Relaxed structures: F-43m ThNiSn(100) on P63mc CdS(10-10)

4 cells of ThNiSn(100) on 3 of CdS(10-10), with [010] along [0001]; the film is strained by +3.3% and −4.9% in the plane and +0.6% along its normal. The learned potential PET-MAD placed the film on the substrate, for up to three pairs of terminations. DFT then relaxed up to 6 Å on each side of the interface, with the rest of the substrate held and the rest of the film rigid, and the same atoms of each slab alone.

The interface (36 Cd, 28 Ni, 36 S, 28 Sn and 28 Th atoms), relaxed in r2SCAN+rVV10:
156
Lattice="0 6.7608 0 -12.4477 0 0 0 0 56" pbc="T T F"
S -10.373 4.019 6.579
S -6.224 4.019 6.579
S -2.075 4.019 6.579
Cd -10.37 6.305 7.331
Cd -6.221 6.305 7.331
Cd -2.071 6.305 7.331
Cd -8.298 3.365 7.82
Cd -4.149 3.365 7.82
Cd 0 3.365 7.82
S -12.446 0.775 7.968
S -8.297 0.775 7.968
S -4.147 0.775 7.968
S -8.298 4.176 10.285
S -4.149 4.176 10.285
S 0 4.176 10.285
Cd -8.298 6.713 10.387
Cd -4.149 6.713 10.387
Cd 0 6.713 10.387
S -10.373 0.842 11.511
S -6.224 0.842 11.511
S -2.075 0.842 11.511
Cd -10.373 3.383 11.511
Cd -6.224 3.383 11.511
Cd -2.075 3.383 11.511
Cd -10.373 0.003 13.907
Cd -6.224 0.003 13.907
Cd -2.075 0.003 13.907
S -10.373 4.223 13.907
S -6.224 4.223 13.907
S -2.075 4.223 13.907
S -8.299 0.842 15.105
S -4.149 0.842 15.105
S 0 0.842 15.105
Cd -8.299 3.383 15.105
Cd -4.149 3.383 15.105
Cd 0 3.383 15.105
Cd -8.299 0.003 17.5
Cd -4.149 0.003 17.5
Cd 0 0.003 17.5
S -8.299 4.223 17.5
S -4.149 4.223 17.5
S 0 4.223 17.5
S -10.373 0.842 18.698
S -6.224 0.842 18.698
S -2.075 0.842 18.698
Cd -10.373 3.383 18.698
Cd -6.224 3.383 18.698
Cd -2.075 3.383 18.698
Cd -10.373 0.003 21.094
Cd -6.224 0.003 21.094
Cd -2.075 0.003 21.094
S -10.373 4.223 21.094
S -6.224 4.223 21.094
S -2.075 4.223 21.094
S -4.137 0.815 22.216
Cd -4.152 3.341 22.226
S -0.009 0.817 22.284
S -8.309 0.895 22.334
Cd -12.446 3.364 22.275
Cd -8.301 3.442 22.357
Cd -4.123 6.535 24.495
S -3.984 4.029 24.625
Cd -0.04 6.621 24.594
S -0.08 4.094 24.678
S -8.283 4.505 24.733
Cd -8.355 0.333 24.852
S -5.99 1.17 25.573
S -10.59 1.17 25.878
S -2.164 0.301 26.038
Cd -2.032 3.006 26.027
Cd -10.371 3.886 26.047
Cd -6.115 3.93 26.021
Ni -0.112 0.305 27.313
Ni -6.385 6.636 27.301
Th -4.727 1.767 28.377
Th -1.809 5.36 28.501
Th -10.862 1.879 28.621
Th -8.017 4.953 28.606
Sn -4.88 5.039 28.615
Sn -11.141 5.271 28.574
Sn -7.8 1.624 28.687
Sn -1.552 2.015 28.706
Ni -9.431 0.047 30.249
Ni -3.238 0.23 30.219
Ni -6.353 3.438 30.243
Ni -0.124 3.622 30.232
Sn -4.796 1.834 31.793
Sn -1.669 5.249 31.824
Sn -11.023 1.826 31.869
Th -7.906 1.774 31.903
Th -1.688 1.863 31.888
Sn -7.887 5.139 31.856
Th -11.003 5.2 31.876
Th -4.778 5.213 31.86
Ni -6.342 0.131 33.496
Ni -0.118 0.131 33.496
Ni -9.454 3.511 33.496
Ni -3.23 3.511 33.496
Th -11.01 1.821 35.141
Sn -7.898 1.821 35.141
Th -4.786 1.821 35.141
Sn -1.674 1.821 35.141
Sn -11.01 5.202 35.141
Th -7.898 5.202 35.141
Sn -4.786 5.202 35.141
Th -1.674 5.202 35.141
Ni -9.454 0.131 36.786
Ni -3.23 0.131 36.786
Ni -6.342 3.511 36.786
Ni -0.118 3.511 36.786
Sn -11.01 1.821 38.431
Th -7.898 1.821 38.431
Sn -4.786 1.821 38.431
Th -1.674 1.821 38.431
Th -11.01 5.202 38.431
Sn -7.898 5.202 38.431
Th -4.786 5.202 38.431
Sn -1.674 5.202 38.431
Ni -6.342 0.131 40.075
Ni -0.118 0.131 40.075
Ni -9.454 3.511 40.075
Ni -3.23 3.511 40.075
Th -11.01 1.821 41.72
Sn -7.898 1.821 41.72
Th -4.786 1.821 41.72
Sn -1.674 1.821 41.72
Sn -11.01 5.202 41.72
Th -7.898 5.202 41.72
Sn -4.786 5.202 41.72
Th -1.674 5.202 41.72
Ni -9.454 0.131 43.365
Ni -3.23 0.131 43.365
Ni -6.342 3.511 43.365
Ni -0.118 3.511 43.365
Sn -11.013 1.826 44.98
Th -7.9 1.82 45.001
Sn -4.789 1.826 44.98
Th -1.676 1.82 45.001
Th -11.009 5.202 45
Sn -7.894 5.196 44.981
Th -4.785 5.202 45
Sn -1.67 5.196 44.981
Ni -6.342 0.136 46.633
Ni -0.118 0.136 46.633
Ni -9.455 3.516 46.639
Ni -3.231 3.516 46.639
Th -11.033 1.85 48.236
Th -4.809 1.85 48.236
Th -7.874 5.174 48.239
Th -1.65 5.174 48.239
Sn -7.894 1.824 48.314
Sn -1.67 1.824 48.314
Sn -11.011 5.203 48.303
Sn -4.788 5.203 48.303
Ni -9.456 0.129 49.427
Ni -3.232 0.129 49.427

The strained slab of F-43m ThNiSn(100) alone (28 Ni, 28 Sn and 28 Th atoms), relaxed in r2SCAN+rVV10:
84
Lattice="0 6.7608 0 -12.4477 0 0 0 0 35.84" pbc="T T F"
Ni -6.34 0.106 7.069
Ni -0.116 0.106 7.069
Th -10.982 1.834 8.104
Sn -7.907 1.825 8.083
Th -4.758 1.834 8.104
Sn -1.683 1.825 8.083
Th -7.918 5.143 8.103
Th -1.695 5.143 8.103
Sn -10.994 5.152 8.083
Sn -4.77 5.152 8.083
Ni -9.451 0.108 9.738
Ni -3.227 0.108 9.738
Ni -6.338 3.488 9.729
Ni -0.115 3.488 9.729
Sn -11.002 1.801 11.347
Sn -4.779 1.801 11.347
Sn -7.898 5.173 11.346
Sn -1.674 5.173 11.346
Th -7.89 1.791 11.361
Th -1.666 1.791 11.361
Th -11.01 5.183 11.361
Th -4.786 5.183 11.361
Ni -6.338 0.105 12.985
Ni -0.115 0.105 12.985
Ni -9.45 3.486 12.985
Ni -3.227 3.486 12.985
Th -11.006 1.796 14.63
Sn -7.894 1.796 14.63
Th -4.782 1.796 14.63
Sn -1.671 1.796 14.63
Sn -11.006 5.176 14.63
Th -7.894 5.176 14.63
Sn -4.782 5.176 14.63
Th -1.671 5.176 14.63
Ni -9.45 0.105 16.275
Ni -3.227 0.105 16.275
Ni -6.338 3.486 16.275
Ni -0.115 3.486 16.275
Sn -11.006 1.796 17.92
Th -7.894 1.796 17.92
Sn -4.782 1.796 17.92
Th -1.671 1.796 17.92
Th -11.006 5.176 17.92
Sn -7.894 5.176 17.92
Th -4.782 5.176 17.92
Sn -1.671 5.176 17.92
Ni -6.338 0.105 19.565
Ni -0.115 0.105 19.565
Ni -9.45 3.486 19.565
Ni -3.227 3.486 19.565
Th -11.006 1.796 21.209
Sn -7.894 1.796 21.209
Th -4.782 1.796 21.209
Sn -1.671 1.796 21.209
Sn -11.006 5.176 21.209
Th -7.894 5.176 21.209
Sn -4.782 5.176 21.209
Th -1.671 5.176 21.209
Ni -9.45 0.105 22.854
Ni -3.227 0.105 22.854
Ni -6.338 3.486 22.854
Ni -0.115 3.486 22.854
Sn -11.009 1.8 24.47
Th -7.896 1.794 24.49
Sn -4.785 1.8 24.47
Th -1.672 1.794 24.49
Th -11.005 5.176 24.489
Sn -7.89 5.17 24.47
Th -4.781 5.176 24.489
Sn -1.666 5.17 24.47
Ni -6.338 0.111 26.122
Ni -0.114 0.111 26.122
Ni -9.451 3.49 26.128
Ni -3.228 3.49 26.128
Th -11.029 1.825 27.726
Th -4.805 1.825 27.726
Th -7.87 5.148 27.728
Th -1.646 5.148 27.728
Sn -7.89 1.798 27.804
Sn -1.666 1.798 27.804
Sn -11.008 5.178 27.792
Sn -4.784 5.178 27.792
Ni -9.452 0.103 28.917
Ni -3.228 0.103 28.917
